Relaxed structures from a DFT study of the Lu-rich antiphase boundary on (1 0 0) with displacement vector 1/2[1 -1 0] in L12 Al3Lu

They can include metastable forms and reference structures, such as a clean host or a free molecule. Learned potentials proposed many of the starting structures, and made any amorphous part.

The faulted cell (Al26Lu10), relaxed in r2SCAN:
36
Lattice="4.1599 0 -0.0001 0 4.1599 -0.0003 -0.0007 -0.0028 38.2065" pbc="T T T"
Lu 0 0 0
Al 2.08 2.08 0
Al 2.08 0 2.085
Al 0 2.08 2.091
Lu 0.001 0 4.175
Al 2.08 2.08 4.165
Al 2.08 0 6.251
Al 0 2.08 6.273
Lu 0 -0.001 8.318
Al 2.08 2.079 8.406
Al 0 2.078 10.698
Lu 2.079 4.158 10.786
Al 2.079 2.077 12.83
Al 4.159 4.157 12.852
Al 4.159 2.077 14.938
Lu 2.079 4.157 14.929
Al 2.079 2.077 17.012
Al 4.159 4.157 17.018
Al -0.001 2.077 19.103
Lu 2.079 4.157 19.103
Al 2.08 2.077 21.195
Al -0.001 4.157 21.189
Al 0 2.077 23.268
Lu 2.08 4.157 23.277
Al 2.08 2.077 25.376
Al -0.001 4.157 25.354
Lu 2.079 4.156 27.42
Al 4.159 2.076 27.508
Al 2.079 2.075 29.801
Lu 4.159 4.155 29.889
Al 4.158 2.074 31.933
Al 2.078 4.154 31.955
Al 2.078 2.074 34.041
Lu 4.158 4.154 34.032
Al 4.158 2.074 36.115
Al 2.078 4.154 36.121
